Relaxed point defects in B12Si2Mg (C2/m)

Each is one defect in a periodic cell, named by the atoms that it adds and removes. Nearby atoms may have rearranged, and its site needn't be the most stable one. Unless it was free, the lattice is the bulk crystal's, which may come from another functional.

Mg in place of one Si atom (B72Mg7Si11, charge +1, atomic moments summing to 0.6 μB), loosely relaxed in r2SCAN:
90
Lattice="-0.0584 6.1166 8.3725 5.443 -3.0583 8.363 5.5598 3.0583 -8.382" pbc="T T T"
B 6.4 4.682 -3.933
Si 7.387 3.057 -3.148
Mg 3.516 3.173 -2.86
B 5.077 5.151 -2.792
B 5.108 2.086 -1.411
B 5.084 4.012 -1.389
B 6.631 3.067 -1.285
B 3.828 2.995 -0.45
B 6.427 1.631 -0.293
B 6.355 4.455 -0.256
B 10.093 1.436 0.243
B 4.765 1.596 0.214
B 4.587 7.737 0.242
B 4.611 4.431 0.258
B 7.179 3.053 0.44
B 1.531 -0.007 0.477
Si 9.188 3.087 0.842
Si 3.685 6.086 0.847
B 9.851 -0.002 1.221
B 4.393 2.97 1.242
B 0.363 0.963 1.395
B 5.944 2.036 1.372
B 5.906 3.975 1.374
B 5.864 8.196 1.385
Mg 2.184 0.046 2.626
B 5.915 -0.938 2.798
B 5.919 0.939 2.788
B 0.411 2.097 2.778
Mg 7.474 3.04 2.838
B 5.916 5.128 2.77
B 5.905 7.078 2.756
B 9.876 3.072 2.865
B 4.375 6.099 2.868
B 4.399 0.002 3.003
Si 9.107 -0.004 3.073
Si 3.617 3.041 3.091
B 7.142 -0.003 3.726
B 1.629 3.057 3.695
B 7.132 6.117 3.674
B 4.619 1.431 3.942
B 10.101 1.63 3.886
B 4.589 4.666 3.902
B 4.591 7.548 3.893
B 4.603 -1.428 3.954
B 6.352 4.675 4.443
B 6.349 7.552 4.422
B 6.335 -1.43 4.482
B 6.352 1.436 4.474
B 0.83 4.485 4.461
B 9.305 3.063 4.643
B 3.828 0.008 4.721
B 3.802 6.106 4.657
Si 7.336 3.06 5.274
Si 1.787 6.104 5.276
B 6.569 -0.003 5.505
Mg 3.436 2.851 5.52
B 1.047 3.059 5.487
B 6.576 6.115 5.452
Mg 8.982 6.144 5.494
B 5.031 -0.96 5.63
B 5.042 0.963 5.626
B 10.503 4.03 5.564
B 5.035 5.138 5.562
B 5.033 7.075 5.552
B 5.013 -2.072 6.995
B 5.044 2.113 7.002
B 5.06 4.026 6.955
B 10.502 5.142 6.972
B 6.583 3.053 7.12
B 1.002 6.115 7.158
Si 7.241 -0.003 7.524
Si 1.722 3.059 7.529
Si 7.284 6.121 7.46
Mg 3.388 6.119 7.574
B 3.777 3.117 7.916
B 9.273 6.121 7.883
B 6.276 -1.624 8.133
B 6.312 1.658 8.132
B 6.367 4.496 8.088
B 0.763 4.679 8.132
B 4.561 1.68 8.639
B 4.698 4.516 8.574
B 7.12 3.069 8.826
B 4.337 3.143 9.609
B 5.875 4.082 9.741
B 5.85 2.133 9.76
B 5.859 0.991 11.142
Mg 7.427 3.128 11.188
Si 3.554 3.089 11.445
B 4.533 1.449 12.266

Mg in place of one Si atom (B72Mg7Si11, charge -1, atomic moments summing to 0.6 μB), loosely relaxed in r2SCAN:
90
Lattice="-0.0584 6.1166 8.3725 5.443 -3.0583 8.363 5.5598 3.0583 -8.382" pbc="T T T"
B 6.327 4.753 -3.961
Mg 3.595 3.048 -2.861
B 5.078 1.028 -2.819
B 5.075 5.158 -2.79
Mg 7.963 2.036 -2.585
B 5.134 2.171 -1.388
B 5.119 4.053 -1.377
B 6.685 3.171 -1.209
B 3.856 3.088 -0.448
B 6.39 1.713 -0.251
B 6.364 4.555 -0.214
B 10.128 1.456 0.212
B 4.636 7.777 0.236
B 4.645 1.662 0.252
B 4.626 4.508 0.266
B 1.669 0.042 0.464
B 7.151 3.122 0.493
Si 9.188 3.093 0.843
Si 3.682 6.139 0.84
Si 3.681 0.029 0.873
B 9.906 0.031 1.205
B 4.377 3.076 1.285
B 0.428 0.987 1.374
B 5.921 2.129 1.386
B 5.889 4.043 1.402
B 5.93 8.245 1.368
B 5.977 -0.95 2.741
B 5.974 0.995 2.742
B 5.906 7.089 2.721
B 4.449 0.026 2.843
B 0.419 2.135 2.759
Mg 7.473 3.157 2.813
B 5.904 5.171 2.773
B 9.883 3.094 2.85
B 4.367 6.127 2.863
Si 9.129 0.025 3.044
Mg 1.967 0.042 3.195
Si 3.649 3.079 3.208
B 7.184 0.015 3.666
B 1.653 3.07 3.707
B 7.126 6.145 3.662
B 4.666 -1.403 3.873
B 4.673 1.459 3.876
B 10.087 1.653 3.877
B 4.594 4.713 3.919
B 4.589 7.566 3.866
B 6.391 -1.431 4.425
B 6.393 1.44 4.413
B 6.279 7.58 4.352
B 0.874 4.497 4.454
B 6.329 4.724 4.458
B 3.934 0.034 4.575
B 9.315 3.083 4.641
B 3.805 6.136 4.655
Si 7.295 3.049 5.255
Si 1.849 6.118 5.277
B 6.526 6.193 5.437
B 5.08 -0.942 5.543
B 6.631 0.008 5.452
B 5.107 0.969 5.539
B 1.067 3.063 5.491
B 10.57 4.006 5.567
B 5 5.187 5.594
Mg 8.684 5.276 5.566
Mg 2.792 1.525 5.862
B 5.009 -2.064 6.931
B 5.01 2.136 6.935
B 4.989 4.059 6.936
B 10.537 5.193 6.96
B 6.519 3.092 7.097
B 1.044 6.157 7.109
Si 7.28 0.026 7.489
Si 1.756 3.13 7.534
Si 7.239 6.158 7.554
B 3.773 3.082 7.868
B 9.28 6.143 7.865
B 6.309 -1.598 8.091
B 6.309 1.655 8.074
B 6.284 4.502 8.083
B 0.813 4.748 8.11
B 4.577 1.66 8.598
B 4.555 4.507 8.603
B 7.104 3.079 8.786
B 4.339 3.075 9.603
B 5.868 2.115 9.721
B 5.87 4.034 9.717
B 5.879 0.988 11.12
Mg 7.415 3.06 11.195
Si 3.592 3.113 11.501
B 4.585 1.451 12.259

Mg in place of one B atom (B71Mg7Si12, charge +1), loosely relaxed in r2SCAN:
90
Lattice="-0.0584 6.1166 8.3725 5.443 -3.0583 8.363 5.5598 3.0583 -8.382" pbc="T T T"
B 6.394 4.751 -3.944
Si 6.944 3.047 -3.098
Mg 3.451 3.024 -2.867
B 5.093 5.186 -2.788
B 5.114 2.081 -1.421
B 5.105 4.073 -1.41
B 6.616 3.065 -1.19
B 3.86 3.07 -0.513
B 6.392 1.613 -0.267
B 6.39 4.518 -0.258
B 4.649 1.632 0.215
B 4.64 4.494 0.236
B 10.149 1.425 0.256
B 4.647 7.746 0.252
B 1.696 0 0.457
B 7.184 3.06 0.474
Si 3.734 -0.01 0.8
Si 3.688 6.121 0.849
Si 9.219 3.061 1.013
B 9.909 -0.002 1.235
B 4.406 3.058 1.196
B 0.449 0.96 1.399
B 5.923 2.077 1.355
B 5.926 4.026 1.358
B 5.942 8.211 1.382
B 5.931 7.063 2.741
B 5.893 -0.981 2.756
Mg 2.163 -0.032 2.828
B 4.411 0.008 2.792
B 5.903 0.982 2.758
B 0.442 2.104 2.776
B 5.93 5.139 2.766
Mg 7.367 3.003 2.895
B 9.902 3.069 2.92
B 4.379 6.099 2.86
Si 3.622 3.059 3.036
Si 9.108 -0.002 3.076
B 7.107 -0.007 3.697
B 1.654 3.083 3.687
B 7.154 6.086 3.671
B 4.526 -1.401 3.868
B 4.54 1.405 3.863
B 10.109 1.63 3.897
B 4.598 4.671 3.889
B 4.601 7.532 3.877
B 6.284 -1.441 4.441
B 6.299 1.439 4.44
B 6.351 4.664 4.447
B 6.326 7.479 4.408
B 0.855 4.511 4.452
B 9.309 3.073 4.66
B 3.802 6.107 4.651
Si 7.336 3.045 5.288
Si 1.821 6.126 5.282
B 4.97 -0.983 5.543
B 6.492 0 5.472
B 4.972 0.989 5.528
Mg 3.527 2.995 5.457
B 1.083 3.092 5.48
B 6.582 6.085 5.464
Mg 9.027 6.179 5.463
B 10.53 4.053 5.568
B 5.026 5.118 5.567
B 5.032 7.057 5.561
B 5.06 -2.087 6.991
Mg 3.542 0.001 6.982
B 5.061 2.088 6.972
B 5.037 4.005 6.96
B 10.537 5.167 6.98
B 6.572 3.047 7.12
B 1.068 6.123 7.135
Si 7.255 -0.002 7.487
Si 1.776 3.084 7.493
Si 7.274 6.097 7.489
B 3.795 3.058 7.883
B 9.295 6.112 7.904
B 6.344 -1.632 8.124
B 6.339 1.626 8.11
B 6.32 4.473 8.09
B 0.826 4.701 8.118
B 4.586 1.63 8.613
B 4.584 4.477 8.581
B 7.115 3.054 8.815
B 4.335 3.058 9.583
B 5.871 2.088 9.74
B 5.855 4.017 9.722
B 5.876 0.989 11.14
Mg 7.396 3.175 11.208
Si 3.564 3.065 11.416
B 4.547 1.454 12.277

Mg in place of one B atom (B71Mg7Si12, charge +3), loosely relaxed in r2SCAN:
90
Lattice="-0.0584 6.1166 8.3725 5.443 -3.0583 8.363 5.5598 3.0583 -8.382" pbc="T T T"
B 6.372 4.765 -3.971
Si 6.854 3.054 -3.118
Mg 3.498 2.951 -2.881
B 5.084 5.185 -2.802
B 5.128 2.073 -1.437
B 5.108 4.066 -1.427
B 6.633 3.067 -1.203
B 3.873 3.06 -0.524
B 6.406 1.608 -0.286
B 6.395 4.515 -0.27
B 10.144 1.429 0.233
B 4.665 1.625 0.193
B 4.646 4.484 0.227
B 4.645 7.746 0.235
B 1.684 0.005 0.436
B 7.195 3.062 0.454
Si 3.722 -0.014 0.719
Si 3.694 6.109 0.815
Si 9.22 3.062 0.995
B 9.905 -0.001 1.212
B 4.423 3.039 1.181
B 5.946 2.078 1.329
B 5.934 4.021 1.342
B 0.433 0.97 1.37
B 5.94 8.213 1.371
B 4.452 -0.012 2.638
B 5.973 -0.958 2.701
B 5.976 0.942 2.692
B 0.417 2.126 2.749
B 5.93 5.134 2.742
B 5.916 7.06 2.715
Mg 2.155 0.176 2.79
B 4.368 6.076 2.84
Mg 7.388 3.02 2.863
B 9.882 3.102 2.904
Si 9.128 0.002 3.05
Si 3.59 3.005 3.008
B 7.157 -0.003 3.667
B 1.64 3.08 3.668
B 7.136 6.1 3.656
B 4.577 -1.25 3.85
B 4.552 1.255 3.81
B 10.089 1.644 3.877
B 4.613 4.642 3.878
B 4.59 7.515 3.855
B 6.314 -1.411 4.417
B 6.291 1.4 4.402
B 0.851 4.512 4.44
B 6.349 4.662 4.425
B 6.307 7.476 4.383
B 9.291 3.079 4.64
B 3.791 6.094 4.626
Si 7.306 3.041 5.273
Si 1.806 6.12 5.258
B 6.61 0 5.44
B 6.574 6.084 5.45
B 1.073 3.092 5.471
Mg 3.495 3.09 5.472
Mg 9.008 6.07 5.471
B 5.029 7.037 5.546
B 5.075 -0.94 5.582
B 5.053 0.913 5.558
B 10.524 4.049 5.562
B 5.023 5.115 5.557
B 5.039 4.001 6.945
B 5.051 -2.097 6.973
Mg 3.512 -0.015 6.983
B 5.032 2.085 6.966
B 10.54 5.163 6.968
B 6.557 3.033 7.099
B 1.064 6.121 7.116
Si 7.282 -0.005 7.479
Si 1.769 3.087 7.488
Si 7.273 6.089 7.473
B 3.783 3.054 7.874
B 9.291 6.111 7.883
B 6.338 -1.627 8.095
B 6.324 1.611 8.088
B 6.321 4.463 8.071
B 0.822 4.702 8.108
B 4.574 1.63 8.611
B 4.593 4.466 8.56
B 7.12 3.035 8.784
B 4.339 3.069 9.576
B 5.87 2.088 9.724
B 5.871 3.994 9.698
B 5.876 0.997 11.12
Mg 7.415 3.134 11.179
Si 3.516 3.138 11.401
B 4.562 1.484 12.273

Mg in place of one B atom (B71Mg7Si12, charge -1), loosely relaxed in r2SCAN:
90
Lattice="-0.0584 6.1166 8.3725 5.443 -3.0583 8.363 5.5598 3.0583 -8.382" pbc="T T T"
B 6.369 4.693 -3.922
Si 7.254 3.066 -3.114
Mg 3.53 3.041 -2.89
B 5.045 5.177 -2.801
B 5.042 2.087 -1.403
B 5.036 4.067 -1.395
B 6.509 3.072 -1.29
B 3.823 3.066 -0.474
B 6.355 1.637 -0.306
B 6.348 4.501 -0.297
B 10.159 1.432 0.226
B 4.618 1.638 0.217
B 4.608 4.491 0.239
B 4.642 7.758 0.225
B 7.155 3.069 0.407
B 1.698 -0.004 0.451
Si 3.74 -0.014 0.809
Si 3.682 6.127 0.843
Si 9.2 3.06 0.976
B 9.917 0.009 1.206
B 4.395 3.057 1.22
B 5.924 2.089 1.331
B 5.916 4.027 1.339
B 0.455 0.961 1.383
B 5.941 8.22 1.367
B 5.939 -1 2.727
B 5.941 0.983 2.726
B 4.466 -0.009 2.776
B 0.441 2.085 2.784
B 5.928 5.153 2.75
B 5.929 7.093 2.75
Mg 2.206 -0.035 2.88
Mg 7.369 3.032 2.856
B 9.898 3.065 2.894
B 4.377 6.115 2.852
Si 9.127 0.004 3.034
Si 3.642 3.053 3.064
B 7.167 -0.01 3.648
B 1.639 3.062 3.688
B 7.14 6.118 3.662
B 4.605 1.378 3.849
B 4.605 -1.394 3.853
B 10.091 1.634 3.881
B 4.602 4.672 3.872
B 4.592 7.541 3.87
B 6.363 -1.453 4.408
B 6.361 1.435 4.403
B 0.847 4.499 4.44
B 6.342 4.683 4.427
B 6.315 7.548 4.43
B 9.298 3.091 4.626
B 3.804 6.09 4.628
Si 7.339 3.065 5.254
Si 1.841 6.103 5.263
B 6.592 -0.008 5.43
Mg 3.406 2.652 5.443
B 6.555 6.113 5.444
Mg 8.959 6.409 5.431
B 5.07 -0.963 5.5
B 5.065 0.942 5.49
B 1.041 3.073 5.466
B 10.508 4.057 5.546
B 5.011 5.125 5.548
B 4.993 7.069 5.553
Mg 3.566 -0.024 6.884
B 5.077 2.072 6.94
B 5.014 3.994 6.914
B 10.524 5.178 6.944
B 5.085 -2.082 6.959
B 6.567 3.047 7.086
B 1.077 6.118 7.116
Si 7.271 -0.008 7.464
Si 1.745 3.072 7.466
Si 7.249 6.115 7.459
B 3.785 3.042 7.848
B 9.291 6.127 7.872
B 6.353 -1.632 8.104
B 6.339 1.619 8.079
B 6.31 4.467 8.056
B 0.82 4.704 8.1
B 4.575 4.466 8.549
B 4.585 1.621 8.585
B 7.111 3.052 8.785
B 4.332 3.051 9.559
B 5.87 2.078 9.713
B 5.86 4.007 9.69
B 5.878 0.98 11.129
Mg 7.397 3.138 11.193
Si 3.583 3.068 11.416
B 4.544 1.459 12.251

Mg in place of one B atom (B71Mg7Si12, charge +2, atomic moments summing to 0.6 μB), loosely relaxed in r2SCAN:
90
Lattice="-0.0584 6.1166 8.3725 5.443 -3.0583 8.363 5.5598 3.0583 -8.382" pbc="T T T"
B 6.384 4.758 -3.969
Si 6.886 3.052 -3.115
Mg 3.473 2.989 -2.882
B 5.092 5.185 -2.805
B 5.123 2.074 -1.437
B 5.11 4.068 -1.428
B 6.628 3.064 -1.203
B 3.868 3.063 -0.529
B 6.4 1.607 -0.284
B 6.395 4.515 -0.273
B 10.149 1.426 0.233
B 4.657 1.625 0.195
B 4.646 4.488 0.221
B 4.649 7.746 0.234
B 1.694 0.002 0.437
B 7.191 3.058 0.457
Si 3.732 -0.015 0.758
Si 3.694 6.115 0.818
Si 9.221 3.06 0.993
B 9.91 -0.002 1.213
B 4.415 3.047 1.178
B 5.934 2.075 1.334
B 5.931 4.022 1.342
B 0.443 0.965 1.372
B 5.946 8.212 1.367
B 5.932 -0.97 2.721
B 4.43 -0.007 2.719
B 5.936 0.956 2.717
B 5.932 5.139 2.743
B 5.926 7.065 2.717
Mg 2.166 0.127 2.8
B 0.43 2.116 2.751
B 4.376 6.091 2.839
Mg 7.377 3.007 2.872
B 9.892 3.085 2.903
Si 9.118 0.003 3.048
Si 3.612 3.038 3.018
B 7.131 -0.007 3.675
B 1.649 3.082 3.665
B 7.147 6.096 3.653
B 4.56 -1.357 3.849
B 4.544 1.346 3.821
B 10.1 1.636 3.877
B 4.606 4.661 3.872
B 4.597 7.526 3.855
B 6.304 -1.433 4.422
B 6.292 1.419 4.413
B 0.856 4.511 4.436
B 6.352 4.665 4.424
B 6.319 7.479 4.383
B 9.302 3.074 4.641
B 3.799 6.102 4.627
Si 7.32 3.042 5.265
Si 1.819 6.121 5.264
B 6.547 -0.005 5.448
Mg 3.52 3.036 5.449
B 6.579 6.086 5.446
B 5.02 -0.967 5.548
B 5.004 0.944 5.529
B 1.082 3.091 5.464
Mg 9.027 6.124 5.453
B 5.032 7.048 5.542
B 10.53 4.05 5.555
B 5.026 5.116 5.551
B 5.038 4.002 6.941
B 5.059 -2.093 6.972
Mg 3.525 -0.009 6.97
B 5.048 2.084 6.958
B 10.541 5.164 6.964
B 6.565 3.039 7.097
B 1.069 6.121 7.116
Si 7.269 -0.003 7.474
Si 1.775 3.084 7.481
Si 7.276 6.091 7.469
B 3.791 3.054 7.867
B 9.296 6.11 7.883
B 6.344 -1.631 8.098
B 6.333 1.618 8.088
B 6.32 4.467 8.07
B 0.827 4.701 8.103
B 4.581 1.627 8.601
B 4.588 4.47 8.56
B 7.118 3.044 8.789
B 4.337 3.06 9.568
B 5.871 2.087 9.721
B 5.862 4.004 9.7
B 5.877 0.991 11.119
Mg 7.407 3.15 11.182
Si 3.54 3.091 11.397
B 4.556 1.467 12.265

Si in place of one Mg atom (B72Mg5Si13, charge +2), loosely relaxed in r2SCAN:
90
Lattice="-0.0584 6.1166 8.3725 5.443 -3.0583 8.363 5.5598 3.0583 -8.382" pbc="T T T"
B 6.396 4.715 -3.935
Si 7.401 3.064 -3.229
Mg 3.511 3.071 -2.848
B 5.071 5.149 -2.789
B 5.059 2.079 -1.398
B 5.074 4.03 -1.404
B 6.56 3.041 -1.275
B 3.828 3.062 -0.467
B 6.361 1.622 -0.284
B 6.375 4.472 -0.288
B 4.636 4.483 0.237
B 10.133 1.428 0.26
B 4.614 1.644 0.253
B 4.618 7.736 0.254
B 1.668 -0.016 0.42
B 7.167 3.042 0.423
Si 3.664 -0.006 0.826
Si 9.187 3.059 0.841
Si 3.685 6.099 0.848
B 9.892 -0.006 1.24
B 4.397 3.065 1.227
B 0.444 0.933 1.391
B 5.915 2.079 1.365
B 5.929 4.012 1.354
B 5.933 8.205 1.365
Si 1.805 -0.056 2.688
B 5.909 -0.979 2.78
B 5.906 0.968 2.761
B 0.434 2.124 2.806
Mg 7.465 3.067 2.835
B 5.93 5.128 2.765
B 5.935 7.038 2.779
B 9.872 3.067 2.859
B 4.374 6.1 2.858
B 4.336 -0.008 2.972
Si 9.111 -0.002 3.067
Si 3.613 3.061 3.078
B 7.119 -0.006 3.695
B 1.64 3.079 3.702
B 7.143 6.083 3.696
B 4.589 1.442 3.919
B 10.105 1.629 3.885
B 4.602 4.677 3.899
B 4.602 7.547 3.882
B 6.337 7.514 4.42
B 6.331 -1.436 4.466
B 6.33 1.433 4.453
B 0.836 4.495 4.459
B 6.34 4.67 4.457
B 9.304 3.055 4.645
B 3.809 6.117 4.643
B 3.821 0.004 4.695
Si 7.319 3.052 5.278
Si 1.825 6.117 5.278
B 6.559 0.002 5.484
B 1.063 3.067 5.494
Mg 3.481 3.067 5.523
B 6.567 6.107 5.48
Mg 8.983 6.083 5.52
B 5.026 -0.966 5.616
B 5.02 0.977 5.601
B 10.513 4.022 5.572
B 5.018 5.152 5.587
B 5.004 7.08 5.572
B 5.038 -2.084 7.005
B 5.021 2.102 6.996
B 5.017 4.042 6.993
B 10.53 5.144 6.988
B 6.541 3.064 7.128
B 1.044 6.111 7.112
Si 7.259 0.012 7.511
Si 1.765 3.045 7.504
Si 7.256 6.113 7.509
B 3.772 3.057 7.917
B 9.284 6.115 7.92
B 6.329 -1.629 8.114
B 6.304 1.638 8.115
B 6.31 4.491 8.122
B 0.816 4.672 8.11
B 4.567 1.63 8.624
B 4.564 4.464 8.646
B 7.103 3.059 8.824
B 4.33 3.05 9.62
B 5.854 2.091 9.749
B 5.853 4.017 9.756
B 5.86 0.981 11.136
Mg 7.408 3.046 11.204
Si 3.556 3.055 11.461
B 4.54 1.435 12.275
B 4.534 4.671 12.312

Si in place of one Mg atom (B72Mg5Si13, charge -2), loosely relaxed in r2SCAN:
90
Lattice="-0.0584 6.1166 8.3725 5.443 -3.0583 8.363 5.5598 3.0583 -8.382" pbc="T T T"
B 6.376 4.705 -3.912
Si 7.353 3.056 -3.278
Mg 3.55 3.065 -2.861
B 5.064 5.172 -2.784
B 5.094 2.108 -1.402
B 5.09 4.03 -1.395
B 6.632 3.063 -1.308
B 3.839 3.061 -0.467
B 6.38 1.645 -0.285
B 6.372 4.479 -0.278
B 4.649 1.644 0.227
B 4.629 4.483 0.247
B 10.127 1.424 0.256
B 4.621 7.753 0.268
B 7.17 3.06 0.424
B 1.655 -0.01 0.472
Si 3.749 -0.005 0.79
Si 9.183 3.054 0.852
Si 3.68 6.112 0.864
B 9.918 0.01 1.239
B 4.398 3.051 1.234
B 0.459 0.985 1.442
B 5.93 2.096 1.363
B 5.912 4.011 1.363
B 5.925 8.162 1.399
Si 2.253 -0.231 2.566
B 5.943 -0.987 2.788
B 5.951 0.993 2.779
B 0.404 2.122 2.789
Mg 7.462 3.105 2.84
B 5.895 5.13 2.787
B 5.878 7.033 2.774
B 4.423 0.024 2.873
B 9.85 3.097 2.89
B 4.331 6.074 2.9
Si 9.13 0.003 3.075
Si 3.579 3.014 3.066
B 7.158 -0.001 3.714
B 1.603 3.064 3.722
B 7.089 6.092 3.723
B 4.603 -1.409 3.905
B 4.613 1.433 3.896
B 10.099 1.643 3.894
B 4.551 4.638 3.918
B 4.585 7.531 3.892
B 6.351 -1.433 4.474
B 6.357 1.436 4.461
B 0.812 4.505 4.474
B 6.305 4.661 4.472
B 6.302 7.519 4.459
B 3.821 0.015 4.673
B 9.287 3.079 4.655
B 3.773 6.092 4.669
Si 7.317 3.056 5.285
Si 1.808 6.111 5.305
B 6.602 0.002 5.475
Mg 3.436 2.964 5.511
B 1.028 3.072 5.494
B 6.524 6.093 5.485
Mg 8.959 6.149 5.498
B 5.029 -0.953 5.596
B 5.026 0.96 5.583
B 10.478 4.062 5.578
B 4.974 5.104 5.586
B 4.989 7.06 5.579
B 5.018 -2.069 7.003
B 5.021 2.087 6.991
B 5.016 4.001 6.977
B 10.501 5.154 6.985
B 6.541 3.043 7.122
B 1.052 6.114 7.154
Si 7.259 -0.008 7.504
Si 1.74 3.062 7.509
Si 7.25 6.114 7.495
B 3.769 3.047 7.91
B 9.277 6.126 7.902
B 6.31 -1.633 8.128
B 6.311 1.621 8.112
B 6.312 4.472 8.101
B 0.797 4.684 8.119
B 4.565 1.627 8.629
B 4.581 4.464 8.601
B 7.105 3.047 8.817
B 4.333 3.056 9.613
B 5.847 2.087 9.746
B 5.86 4.011 9.742
B 5.831 0.983 11.159
Mg 7.383 3.043 11.224
Si 3.486 3.158 11.427
B 4.5 1.482 12.283

Si in place of one Mg atom (B72Mg5Si13, charge +1, atomic moments summing to 0.6 μB), loosely relaxed in r2SCAN:
90
Lattice="-0.0584 6.1166 8.3725 5.443 -3.0583 8.363 5.5598 3.0583 -8.382" pbc="T T T"
B 6.389 4.704 -3.92
Si 7.391 3.054 -3.216
Mg 3.528 3.052 -2.85
B 5.067 5.153 -2.784
B 5.071 2.087 -1.393
B 5.077 4.025 -1.398
B 6.587 3.049 -1.28
B 3.831 3.058 -0.463
B 6.366 1.627 -0.278
B 6.37 4.474 -0.28
B 10.122 1.428 0.248
B 4.622 1.64 0.25
B 4.631 4.481 0.242
B 4.619 7.739 0.254
B 1.664 -0.011 0.426
B 7.164 3.048 0.429
Si 9.182 3.061 0.841
Si 3.684 -0.006 0.851
Si 3.683 6.1 0.85
B 9.889 -0.004 1.24
B 4.395 3.059 1.233
B 0.422 0.95 1.382
B 5.918 2.083 1.368
B 5.921 4.012 1.359
B 5.924 8.202 1.371
Si 1.853 0.016 2.649
B 5.931 -0.977 2.78
B 5.929 0.966 2.766
B 0.425 2.121 2.806
Mg 7.461 3.067 2.835
B 5.925 5.132 2.771
B 5.929 7.05 2.784
B 4.378 -0.007 2.92
B 9.87 3.069 2.863
B 4.373 6.1 2.866
Si 9.12 -0.002 3.084
Si 3.613 3.05 3.078
B 7.139 -0.006 3.703
B 1.634 3.072 3.71
B 7.136 6.095 3.701
B 4.6 1.43 3.908
B 10.102 1.628 3.892
B 4.596 4.673 3.902
B 4.601 7.543 3.892
B 6.331 7.523 4.443
B 6.34 -1.439 4.46
B 6.34 1.431 4.452
B 0.833 4.496 4.461
B 6.337 4.67 4.458
B 9.3 3.059 4.649
B 3.82 -0.002 4.674
B 3.803 6.111 4.653
Si 7.321 3.055 5.282
Si 1.825 6.111 5.282
B 6.572 -0.003 5.482
Mg 3.474 3.03 5.522
B 1.054 3.067 5.496
B 6.556 6.104 5.484
Mg 8.968 6.109 5.513
B 5.026 -0.965 5.602
B 5.023 0.962 5.592
B 10.505 4.03 5.572
B 5.011 5.14 5.587
B 5.006 7.072 5.579
B 5.025 -2.087 6.995
B 5.021 2.095 6.992
B 5.015 4.028 6.987
B 10.519 5.15 6.984
B 6.539 3.058 7.124
B 1.038 6.112 7.114
Si 7.256 0.007 7.511
Si 1.756 3.047 7.511
Si 7.248 6.115 7.508
B 3.771 3.053 7.914
B 9.275 6.113 7.915
B 6.316 -1.629 8.109
B 6.306 1.632 8.113
B 6.305 4.486 8.115
B 0.81 4.677 8.114
B 4.567 1.628 8.623
B 4.563 4.467 8.632
B 7.102 3.056 8.821
B 4.33 3.051 9.616
B 5.853 2.089 9.748
B 5.855 4.015 9.748
B 5.858 0.977 11.14
Mg 7.407 3.058 11.205
Si 3.552 3.063 11.459
B 4.535 1.44 12.275
B 4.542 4.678 12.292

Si in place of one Mg atom (B72Mg5Si13, charge -1, atomic moments summing to 0.4 μB), loosely relaxed in r2SCAN:
90
Lattice="-0.0584 6.1166 8.3725 5.443 -3.0583 8.363 5.5598 3.0583 -8.382" pbc="T T T"
B 6.377 4.701 -3.912
Si 7.356 3.06 -3.246
Mg 3.549 3.065 -2.855
B 5.064 5.168 -2.782
B 5.089 2.103 -1.395
B 5.086 4.028 -1.393
B 6.624 3.059 -1.295
B 3.837 3.061 -0.463
B 6.374 1.641 -0.278
B 6.369 4.479 -0.274
B 10.125 1.426 0.249
B 4.641 1.643 0.235
B 4.627 4.482 0.248
B 4.614 7.749 0.254
B 7.165 3.059 0.431
B 1.651 -0.006 0.455
Si 3.724 -0.003 0.816
Si 9.181 3.056 0.851
Si 3.676 6.111 0.859
B 9.908 0.005 1.239
B 4.393 3.053 1.238
B 0.435 0.978 1.421
B 5.925 2.094 1.367
B 5.911 4.013 1.365
B 5.911 8.181 1.388
Si 2.212 -0.233 2.579
B 5.948 -0.978 2.784
B 5.955 0.985 2.777
B 0.405 2.114 2.79
Mg 7.463 3.096 2.838
B 5.904 5.136 2.782
B 5.888 7.044 2.776
B 4.431 0.013 2.876
B 9.856 3.085 2.882
B 4.345 6.086 2.89
Si 9.129 0.003 3.082
Si 3.591 3.031 3.078
B 7.16 -0.002 3.714
B 1.608 3.061 3.713
B 7.101 6.101 3.715
B 4.612 -1.42 3.91
B 4.612 1.43 3.898
B 10.097 1.638 3.897
B 4.566 4.654 3.914
B 4.59 7.537 3.897
B 6.351 -1.437 4.466
B 6.356 1.435 4.455
B 0.817 4.502 4.466
B 6.316 4.668 4.467
B 6.308 7.524 4.461
B 3.823 0.006 4.671
B 9.289 3.075 4.656
B 3.782 6.099 4.667
Si 7.318 3.059 5.281
Si 1.814 6.107 5.295
B 6.594 0.001 5.478
Mg 3.444 2.977 5.513
B 1.032 3.072 5.493
B 6.531 6.098 5.487
Mg 8.954 6.148 5.506
B 5.033 -0.956 5.596
B 5.03 0.956 5.586
B 10.487 4.052 5.574
B 4.984 5.115 5.587
B 4.993 7.063 5.582
B 5.017 -2.079 6.996
B 5.02 2.09 6.99
B 5.014 4.008 6.978
B 10.505 5.16 6.981
B 6.539 3.05 7.121
B 1.041 6.115 7.136
Si 7.258 -0.003 7.507
Si 1.739 3.06 7.512
Si 7.243 6.117 7.501
B 3.768 3.052 7.91
B 9.272 6.123 7.906
B 6.308 -1.629 8.123
B 6.306 1.625 8.111
B 6.307 4.478 8.104
B 0.796 4.686 8.12
B 4.563 1.628 8.626
B 4.573 4.47 8.608
B 7.101 3.05 8.817
B 4.329 3.057 9.611
B 5.846 2.089 9.747
B 5.858 4.014 9.741
B 5.837 0.978 11.151
Mg 7.395 3.042 11.215
Si 3.515 3.113 11.44
B 4.512 1.466 12.28
